Relaxed structures: GaP0.25Sb0.75/In0.875Al0.125P on InP(110)

Each layer is strained to the substrate's lattice, and an alloy is one quasirandom cell.

A superlattice of the two layers (Al4Ga32In28P40Sb24), relaxed in r2SCAN:
128
Lattice="8.3226 0 0 0 11.77 0 0 0 33.272" pbc="T T T"
Ga 0.116 5.958 0.918
Ga 4.037 11.761 0.897
P 2.046 4.519 1.033
Ga 4.02 5.907 1.004
Sb 6.27 10.369 0.966
Ga 0.121 0.117 1.115
Sb 6.257 4.474 1.113
P 2.056 10.461 1.164
Sb 4.123 1.543 3.009
Ga 1.964 3.069 2.973
P 0.098 1.534 3.073
Sb 0.082 7.507 3.056
Sb 4.074 7.509 3.087
Ga 6.239 8.915 3.102
Ga 6.419 2.856 3.166
Ga 2.078 9.202 3.207
Ga 0.168 0.163 5.079
Ga 3.99 0.061 5.174
Sb 2.065 4.459 5.221
Sb 6.275 4.476 5.239
Ga 0.037 6.04 5.197
Ga 4.14 5.998 5.191
P 2.054 10.472 5.249
Sb 6.26 10.457 5.208
Sb 0.073 1.541 7.349
Sb 4.09 1.543 7.344
Sb 0.073 7.5 7.346
Sb 4.09 7.497 7.35
Ga 6.248 2.992 7.383
Ga 6.259 8.953 7.374
Ga 2.057 9.203 7.356
Ga 2.074 3.176 7.508
Ga 4.012 0.003 9.447
Ga 0.164 5.922 9.441
P 2.054 4.488 9.488
Sb 6.266 4.487 9.512
Ga 3.993 5.886 9.461
Sb 6.265 10.442 9.506
P 2.055 10.451 9.474
Ga 0.149 0.118 9.561
Ga 1.967 3.064 11.44
P 0.109 1.541 11.494
Sb 4.117 1.551 11.533
Sb 0.088 7.497 11.532
Sb 4.073 7.495 11.518
Ga 2.08 9.189 11.549
Ga 6.421 2.85 11.574
Ga 6.241 8.889 11.581
Ga 0.158 0.163 13.47
Ga 4.154 5.974 13.611
P 2.054 10.467 13.612
Ga 4.007 0.042 13.662
Sb 2.054 4.461 13.693
Sb 6.279 4.463 13.667
Ga 0.016 6.042 13.676
Sb 6.272 10.45 13.687
Sb 0.022 1.53 15.723
Sb 4.145 7.504 15.726
Ga 2.071 9.11 15.662
Sb 4.144 1.532 15.823
Sb 0.024 7.502 15.812
Ga 2.076 3.084 15.943
Ga 6.25 3.063 15.881
Ga 6.252 9.022 15.916
P 2.092 10.195 17.794
P 6.236 4.296 17.891
In 4.155 5.786 17.945
P 2.089 4.294 17.954
In 0.008 5.77 18.014
P 6.236 10.199 17.954
In 0.007 11.637 17.953
In 4.156 11.654 18.055
In 2.1 8.736 19.911
P 8.318 1.343 20.02
In 2.101 2.784 20.033
In 6.223 2.793 19.974
P 0.001 7.293 20.046
P 4.161 7.252 20.008
In 6.222 8.735 20.043
P 4.171 1.268 20.191
P 6.241 4.312 22.02
P 2.181 10.268 21.99
P 2.078 4.345 22.063
In 4.175 5.8 22.087
In 8.305 5.805 22.099
Al 4.17 11.617 22.109
In 8.302 11.612 22.081
P 6.132 10.192 22.17
P 4.152 1.269 24.023
P 8.322 1.356 24.117
In 2.096 2.8 24.082
In 6.218 2.787 24.054
P 4.26 7.347 24.116
P 8.214 7.377 24.106
In 2.092 8.741 24.052
Al 6.219 8.741 24.089
P 6.238 10.112 26.04
P 2.083 4.3 26.144
P 6.228 4.276 26.123
In 4.17 5.783 26.142
In 8.301 5.791 26.135
In 4.173 11.618 26.149
P 2.074 10.183 26.15
In 8.301 11.623 26.164
In 2.095 2.775 28.213
In 6.219 2.795 28.197
P 4.163 7.249 28.215
P 8.31 7.276 28.212
In 2.09 8.721 28.231
In 6.221 8.744 28.191
P 4.174 1.242 28.306
P 8.303 1.322 28.251
P 2.082 4.341 30.231
P 6.234 4.299 30.241
In 4.167 5.802 30.299
In 8.31 5.788 30.267
P 6.127 10.175 30.327
P 2.18 10.266 30.272
Al 4.156 11.614 30.26
In 8.309 11.606 30.337
P 4.096 1.268 32.177
In 6.211 2.719 32.238
Al 6.224 8.666 32.208
In 2.094 2.885 32.295
P 8.267 7.368 32.283
P 0.048 1.367 32.386
P 4.206 7.327 32.365
In 2.085 8.836 32.392
